Relaxed structures from a DFT study of WF6 adsorbed on bare bixbyite In2O3(111)

They can include metastable forms and reference structures, such as a clean host or a free molecule. Learned potentials proposed many of the starting structures, and made any amorphous part.

A slab (F6In48O72W), relaxed in r2SCAN+rVV10 with the first 40 atoms held:
127
Lattice="14.3236 0 0 -7.1618 12.4046 0 0 0 29" pbc="T T F"
O -0.072 6.263 5
O 1.769 9.211 5
O -1.705 9.331 5
O 3.417 6.011 5.369
O -3.668 6.436 5.37
O 0.243 12.359 5.369
O 10.505 0.03 5.508
O 8.788 2.981 5.468
O 1.933 3.287 5.507
O 5.347 3.3 5.468
O 7.343 6.12 5.468
O 9.039 9.083 5.508
In -0.003 8.268 5.784
In 6.966 1.944 5.857
In 9.152 5.06 5.857
In 5.36 5.396 5.857
In -1.804 5.543 5.966
In 3.259 8.071 5.965
In -1.462 11.191 5.966
In 10.611 2.016 6.104
In 3.6 2.203 6.105
In 1.517 5.307 6.093
In 7.268 8.181 6.105
In -3.327 8.433 6.094
In 1.802 11.065 6.093
In 0.326 2.225 6.333
In -5.4 11.005 6.333
In 5.066 11.575 6.333
O 1.904 0.682 6.372
O 12.775 1.308 6.37
O 6.798 10.41 6.373
O 5.116 0.781 6.595
O 11.085 4.04 6.595
O 5.277 7.579 6.595
O -0.346 4.232 6.854
O 3.665 9.989 6.854
O -3.326 10.585 6.854
O 1.596 7.308 7.069
O -1.633 7.364 7.07
O 0.03 10.133 7.069
O 7.221 2.209 7.945
O 8.802 5.137 7.944
O 5.439 5.049 7.952
O 10.52 1.81 8.223
O 3.46 2.391 8.232
O 7.487 8.211 8.241
O 1.928 4.872 8.369
O -3.916 8.294 8.354
O 1.976 11.63 8.367
O 0.315 1.985 8.479
O -5.605 11.142 8.466
O 5.293 11.676 8.476
In 5.359 1.301 8.737
In 2.04 0.823 8.81
In 12.576 1.365 8.8
In 10.532 3.986 8.751
In 5.604 7.131 8.761
In 6.865 10.227 8.863
In -0.004 4.146 8.972
In 7.151 4.126 8.963
In -3.582 10.325 8.974
In 3.569 10.335 8.979
In 1.734 6.915 9.122
In 8.976 6.946 9.145
In -2.048 7.457 9.134
In 0.273 10.442 9.135
In 8.72 1.14 9.164
In 3.789 4.29 9.188
O -0.312 6.277 9.477
O 1.866 9 9.493
O -1.606 9.548 9.549
O -3.259 12.393 9.523
O -1.929 3.391 9.568
O 5.204 9.059 9.6
O 6.847 0.075 9.671
O 10.869 5.866 9.69
O 3.804 6.474 9.713
O 5.504 3.108 9.98
O 8.87 3.211 9.972
O 7.083 6.039 9.958
O 12.689 0.963 10.85
O 1.629 0.822 10.915
O 7.214 10.583 10.956
O 0.331 4.021 11.096
O -3.938 10.166 11.082
O 3.483 10.678 11.107
O 9.194 7.411 11.243
O 9.066 0.695 11.318
O 3.22 4.233 11.333
O -1.937 7.573 11.536
In -0.343 6.05 11.614
O 1.533 6.947 11.565
In 2.052 9.095 11.639
O 0.329 10.245 11.617
In -3.74 12.312 11.727
In 7.107 0.092 11.806
In -1.542 2.973 11.84
In 10.724 6.074 11.839
In 3.698 6.253 11.846
In -1.859 9.661 11.76
In 8.627 9.317 11.922
In 5.323 9.591 11.859
In 11.043 0.191 11.984
In 1.792 2.731 11.975
In 14.246 0.035 12.067
In 8.969 2.878 12.078
In 5.178 3.204 12.085
In 7.345 6.26 12.058
O -1.85 11.693 12.25
O 6.996 2.159 12.446
O -1.939 4.975 12.433
O 6.84 8.244 12.395
O 3.645 1.856 12.549
O 8.983 4.96 12.465
O 5.514 5.268 12.473
O 3.775 8.236 12.452
O 10.905 2.248 12.577
O 0.061 1.969 12.916
O 5.405 11.461 12.925
O -5.19 11.296 13.211
F -2.951 9.735 13.738
F -5.038 8.778 13.882
F -3.159 11.844 14.748
W -4.53 10.573 14.796
F 8.016 10.188 15.236
F -3.853 9.389 16.052
F -4.95 11.778 16.145

A slab (F6In48O72W), relaxed in r2SCAN+rVV10 with the first 40 atoms held:
127
Lattice="14.3236 0 0 -7.1618 12.4046 0 0 0 29" pbc="T T F"
O -0.072 6.263 5
O 1.769 9.211 5
O -1.705 9.331 5
O 3.417 6.011 5.369
O -3.668 6.436 5.37
O 0.243 12.359 5.369
O 10.505 0.03 5.508
O 8.788 2.981 5.468
O 1.933 3.287 5.507
O 5.347 3.3 5.468
O 7.343 6.12 5.468
O 9.039 9.083 5.508
In -0.003 8.268 5.784
In 6.966 1.944 5.857
In 9.152 5.06 5.857
In 5.36 5.396 5.857
In -1.804 5.543 5.966
In 3.259 8.071 5.965
In -1.462 11.191 5.966
In 10.611 2.016 6.104
In 3.6 2.203 6.105
In 1.517 5.307 6.093
In 7.268 8.181 6.105
In -3.327 8.433 6.094
In 1.802 11.065 6.093
In 0.326 2.225 6.333
In -5.4 11.005 6.333
In 5.066 11.575 6.333
O 1.904 0.682 6.372
O 12.775 1.308 6.37
O 6.798 10.41 6.373
O 5.116 0.781 6.595
O 11.085 4.04 6.595
O 5.277 7.579 6.595
O -0.346 4.232 6.854
O 3.665 9.989 6.854
O -3.326 10.585 6.854
O 1.596 7.308 7.069
O -1.633 7.364 7.07
O 0.03 10.133 7.069
O 7.204 2.2 7.949
O 5.444 5.044 7.947
O 8.81 5.158 7.952
O 10.523 1.806 8.247
O 3.462 2.388 8.227
O 7.499 8.198 8.229
O 1.919 4.875 8.373
O -3.909 8.291 8.368
O 1.973 11.653 8.364
O 0.288 1.969 8.479
O -5.594 11.134 8.469
O 5.295 11.682 8.465
In 5.605 7.104 8.735
In 2.048 0.826 8.801
In 5.341 1.292 8.753
In 10.532 3.971 8.765
In 6.861 10.213 8.796
In 12.572 1.328 8.909
In -0.006 4.13 8.98
In 7.147 4.14 8.95
In -3.573 10.331 8.971
In 3.579 10.364 8.972
In 1.735 6.936 9.131
In -2.048 7.438 9.123
In 0.309 10.458 9.123
In 8.694 1.152 9.178
In 3.777 4.284 9.183
In 8.979 6.969 9.189
O -0.311 6.278 9.484
O 1.906 9.027 9.518
O 5.187 9.017 9.518
O -1.566 9.532 9.479
O -1.926 3.356 9.611
O -3.261 12.376 9.57
O 6.805 0.061 9.702
O 10.859 5.86 9.715
O 3.799 6.453 9.7
O 5.496 3.123 9.977
O 8.828 3.236 9.954
O 7.096 6.071 9.975
O 1.636 0.922 10.847
O 7.093 10.552 10.87
O 12.671 0.837 11.004
O 0.332 4.042 11.105
O -3.841 10.093 11.089
O 3.637 10.733 11.087
O 8.964 0.709 11.31
O 3.212 4.226 11.34
O 9.219 7.493 11.331
In -0.32 6.062 11.627
O 1.54 7 11.575
O -1.913 7.591 11.557
In -1.761 9.663 11.614
O 0.365 10.284 11.558
In 2.128 9.193 11.675
In 5.375 9.472 11.697
In 7.027 0.089 11.849
In 10.721 6.06 11.848
In 3.666 6.245 11.831
In -3.828 12.245 11.835
In -1.537 2.976 11.882
In 1.792 2.736 11.98
In 8.626 9.477 11.971
In 0.055 0.02 12.079
In 10.89 0.27 12.066
In 8.861 2.933 12.053
In 5.138 3.221 12.081
In 7.337 6.313 12.08
O 10.82 2.403 12.332
O 3.828 8.227 12.375
O -1.892 11.581 12.44
O 6.928 2.16 12.47
O -1.922 5.009 12.46
O 8.946 5.003 12.482
O 5.504 5.295 12.453
O 6.927 8.299 12.527
O 3.647 1.832 12.564
O 0.061 1.985 12.92
O -5.474 11.352 12.908
O 5.597 11.12 13.185
F 3.063 11.334 13.637
F 11.723 0.681 14.141
W 4.855 11.241 14.872
F 3.97 9.602 14.969
F 6.165 10.073 15.499
F 5.999 12.334 15.838
F 3.57 11.782 16.105

A slab (F6In48O72W), relaxed in r2SCAN+rVV10 with the first 40 atoms held:
127
Lattice="14.3236 0 0 -7.1618 12.4046 0 0 0 29" pbc="T T F"
O -0.072 6.263 5
O 1.769 9.211 5
O -1.705 9.331 5
O 3.417 6.011 5.369
O -3.668 6.436 5.37
O 0.243 12.359 5.369
O 10.505 0.03 5.508
O 8.788 2.981 5.468
O 1.933 3.287 5.507
O 5.347 3.3 5.468
O 7.343 6.12 5.468
O 9.039 9.083 5.508
In -0.003 8.268 5.784
In 6.966 1.944 5.857
In 9.152 5.06 5.857
In 5.36 5.396 5.857
In -1.804 5.543 5.966
In 3.259 8.071 5.965
In -1.462 11.191 5.966
In 10.611 2.016 6.104
In 3.6 2.203 6.105
In 1.517 5.307 6.093
In 7.268 8.181 6.105
In -3.327 8.433 6.094
In 1.802 11.065 6.093
In 0.326 2.225 6.333
In -5.4 11.005 6.333
In 5.066 11.575 6.333
O 1.904 0.682 6.372
O 12.775 1.308 6.37
O 6.798 10.41 6.373
O 5.116 0.781 6.595
O 11.085 4.04 6.595
O 5.277 7.579 6.595
O -0.346 4.232 6.854
O 3.665 9.989 6.854
O -3.326 10.585 6.854
O 1.596 7.308 7.069
O -1.633 7.364 7.07
O 0.03 10.133 7.069
O 5.451 5.046 7.95
O 7.21 2.202 7.95
O 8.81 5.161 7.953
O 10.523 1.809 8.241
O 3.467 2.387 8.227
O 7.495 8.203 8.233
O 1.922 4.87 8.371
O -3.911 8.293 8.368
O 1.978 11.647 8.366
O 0.293 1.973 8.475
O -5.598 11.134 8.472
O 5.288 11.68 8.468
In 5.605 7.111 8.741
In 2.051 0.826 8.8
In 5.346 1.29 8.754
In 10.532 3.979 8.761
In 6.855 10.216 8.81
In 12.573 1.339 8.883
In -0.006 4.13 8.979
In 7.154 4.14 8.959
In -3.575 10.332 8.973
In 3.578 10.354 8.977
In 1.736 6.924 9.126
In -2.048 7.44 9.122
In 0.308 10.457 9.122
In 8.699 1.152 9.173
In 3.785 4.282 9.181
In 8.977 6.974 9.192
O -0.313 6.277 9.481
O 1.899 9.015 9.506
O 5.186 9.022 9.542
O -1.567 9.531 9.48
O -1.93 3.367 9.606
O -3.258 12.374 9.568
O 6.811 0.059 9.702
O 10.856 5.87 9.715
O 3.801 6.45 9.697
O 5.504 3.12 9.978
O 8.845 3.238 9.963
O 7.099 6.073 9.978
O 1.646 0.927 10.846
O 7.082 10.56 10.887
O 12.688 0.87 10.964
O 0.335 4.041 11.102
O -3.843 10.093 11.092
O 3.597 10.708 11.109
O 8.99 0.712 11.29
O 3.225 4.223 11.337
O 9.213 7.495 11.34
In -0.325 6.056 11.623
O 1.54 6.982 11.571
O -1.911 7.591 11.564
In -1.761 9.665 11.615
O 0.368 10.275 11.559
In 2.111 9.148 11.656
In 5.363 9.502 11.749
In 7.051 0.084 11.847
In 10.721 6.066 11.849
In 3.684 6.235 11.829
In -3.822 12.246 11.837
In -1.532 2.972 11.88
In 10.931 0.249 12.033
In 1.802 2.74 11.979
In 8.621 9.483 11.979
In 0.056 0.032 12.073
In 8.9 2.91 12.064
In 5.157 3.21 12.082
In 7.346 6.313 12.082
O 10.853 2.348 12.429
O 3.825 8.214 12.372
O -1.882 11.586 12.432
O 6.952 2.153 12.468
O -1.929 5.001 12.452
O 8.958 4.991 12.475
O 5.519 5.286 12.456
O 6.922 8.304 12.528
O 3.657 1.833 12.566
O 0.071 1.992 12.921
O -5.471 11.36 12.909
O 5.479 11.318 13.101
F 3.073 11.693 13.783
F 11.985 0.786 14.489
F 3.972 9.713 14.788
W 4.902 11.332 14.913
F 6.262 10.06 15.105
F 3.62 11.653 16.219
F 6.038 12.073 16.176

A slab (F6In48O72W), relaxed in r2SCAN+rVV10 with the first 40 atoms held:
127
Lattice="14.3236 0 0 -7.1618 12.4046 0 0 0 29" pbc="T T F"
O -0.072 6.263 5
O 1.769 9.211 5
O -1.705 9.331 5
O 3.417 6.011 5.369
O -3.668 6.436 5.37
O 0.243 12.359 5.369
O 10.505 0.03 5.508
O 8.788 2.981 5.468
O 1.933 3.287 5.507
O 5.347 3.3 5.468
O 7.343 6.12 5.468
O 9.039 9.083 5.508
In -0.003 8.268 5.784
In 6.966 1.944 5.857
In 9.152 5.06 5.857
In 5.36 5.396 5.857
In -1.804 5.543 5.966
In 3.259 8.071 5.965
In -1.462 11.191 5.966
In 10.611 2.016 6.104
In 3.6 2.203 6.105
In 1.517 5.307 6.093
In 7.268 8.181 6.105
In -3.327 8.433 6.094
In 1.802 11.065 6.093
In 0.326 2.225 6.333
In -5.4 11.005 6.333
In 5.066 11.575 6.333
O 1.904 0.682 6.372
O 12.775 1.308 6.37
O 6.798 10.41 6.373
O 5.116 0.781 6.595
O 11.085 4.04 6.595
O 5.277 7.579 6.595
O -0.346 4.232 6.854
O 3.665 9.989 6.854
O -3.326 10.585 6.854
O 1.596 7.308 7.069
O -1.633 7.364 7.07
O 0.03 10.133 7.069
O 8.808 5.147 7.95
O 7.213 2.202 7.957
O 5.436 5.048 7.967
O 10.51 1.817 8.23
O 3.482 2.385 8.243
O 7.486 8.213 8.231
O 1.935 4.858 8.39
O -3.915 8.291 8.353
O 1.97 11.65 8.361
O 0.31 1.988 8.478
O -5.597 11.162 8.478
O 5.278 11.679 8.459
In 5.349 1.296 8.755
In 12.573 1.361 8.814
In 10.521 3.989 8.752
In 5.583 7.116 8.774
In 6.846 10.219 8.819
In 2.047 0.85 8.855
In -0.007 4.145 8.974
In 7.155 4.14 8.967
In -3.586 10.323 8.954
In 3.573 10.341 8.969
In 1.746 6.905 9.131
In -2.051 7.438 9.115
In 0.305 10.456 9.114
In 8.711 1.146 9.191
In 3.79 4.27 9.243
In 8.969 6.979 9.173
O -0.318 6.285 9.48
O 1.871 8.998 9.475
O -1.573 9.532 9.476
O -1.94 3.405 9.569
O 5.175 9.031 9.574
O -3.256 12.363 9.578
O 6.818 0.064 9.707
O 10.843 5.886 9.707
O 3.793 6.422 9.771
O 5.528 3.108 10.013
O 8.86 3.219 9.985
O 7.122 6.081 9.96
O 12.7 0.955 10.853
O 7.125 10.573 10.863
O 1.734 1.008 10.951
O 0.321 4.068 11.093
O -3.849 10.044 11.07
O 3.474 10.708 11.072
O 9.02 0.696 11.35
O 9.202 7.497 11.341
O 3.295 4.12 11.43
In -0.342 6.058 11.625
O 1.532 6.966 11.557
O -1.919 7.586 11.578
In 2.085 9.111 11.612
In -1.757 9.656 11.609
O 0.348 10.273 11.578
In 7.036 0.092 11.835
In -1.568 2.967 11.831
In 10.71 6.067 11.839
In 5.338 9.619 11.847
In -3.862 12.141 11.767
In 3.659 6.25 11.941
In 11.044 0.199 11.975
In 8.598 9.485 11.971
In 1.712 2.823 12.078
In 8.952 2.88 12.088
In 5.28 3.333 12.129
In 7.379 6.372 12.065
In 14.297 0.009 12.153
O -1.954 4.984 12.431
O 5.574 5.391 12.376
O 3.802 8.276 12.415
O -1.914 11.592 12.407
F 3.862 1.714 12.537
O 6.973 2.149 12.491
O 8.967 4.975 12.462
O 10.881 2.255 12.572
O 6.914 8.351 12.57
O -0.025 1.979 12.916
O -5.465 11.355 12.918
O 5.374 11.466 12.936
O 2.16 3.5 14.125
F 3.178 5.825 14.111
F 4.713 3.583 14.37
W 3.173 4.281 15.311
F 4.498 5.3 16.175
F 1.854 5.106 16.284
F 3.311 2.92 16.526
